Relaxed surfaces of FeGaAl (P4/nmm)

Miller indices refer to the conventional cell with roughly a = 3.1 Å, c = 8.3 Å. A slab's termination, or an adsorbate's site, needn't be the most stable one. Unless it was free, the lattice is the bulk crystal's, which may come from another functional.

A (001) slab (4 Al, 4 Fe and 4 Ga atoms), relaxed in RPBE:
12
Lattice="4.352 0 0 0 4.3519 0 0 0 20.9947" pbc="T T F"
Ga 0 1.088 7.082
Ga 2.176 3.264 7.082
Fe 2.176 1.088 8.419
Fe 0 3.264 8.419
Al 0 1.088 9.699
Al 2.176 3.264 9.699
Al 2.176 1.088 11.296
Al 0 3.264 11.296
Fe 0 1.088 12.576
Fe 2.176 3.264 12.576
Ga 2.176 1.088 13.913
Ga 0 3.264 13.913

A (001) slab with H added as an adsorbate (8 Al, 8 Fe, 8 Ga and 1 H atoms), relaxed in RPBE with the first 12 atoms held:
25
Lattice="4.352 4.3519 0 -4.352 4.3519 0 0 0 20.9947" pbc="T T F"
Ga 0 1.088 5.832
Ga -2.176 3.264 5.832
Ga 2.176 3.264 5.832
Ga 0 5.44 5.832
Fe 0 3.264 7.169
Fe -2.176 5.44 7.169
Fe 2.176 5.44 7.169
Fe 0 7.616 7.169
Al 0 1.088 8.449
Al -2.176 3.264 8.449
Al 2.176 3.264 8.449
Al 0 5.44 8.449
Al -2.176 5.44 10.027
Al 2.176 5.44 10.027
Al 0 7.616 10.042
Al 0 3.264 10.111
Fe 0 1.092 11.318
Fe -2.172 3.264 11.318
Fe 2.172 3.264 11.318
Fe 0 5.435 11.318
Ga -2.176 5.44 12.618
Ga 2.176 5.44 12.618
Ga 0 7.616 12.642
Ga 0 3.264 12.883
H 0 3.264 14.462
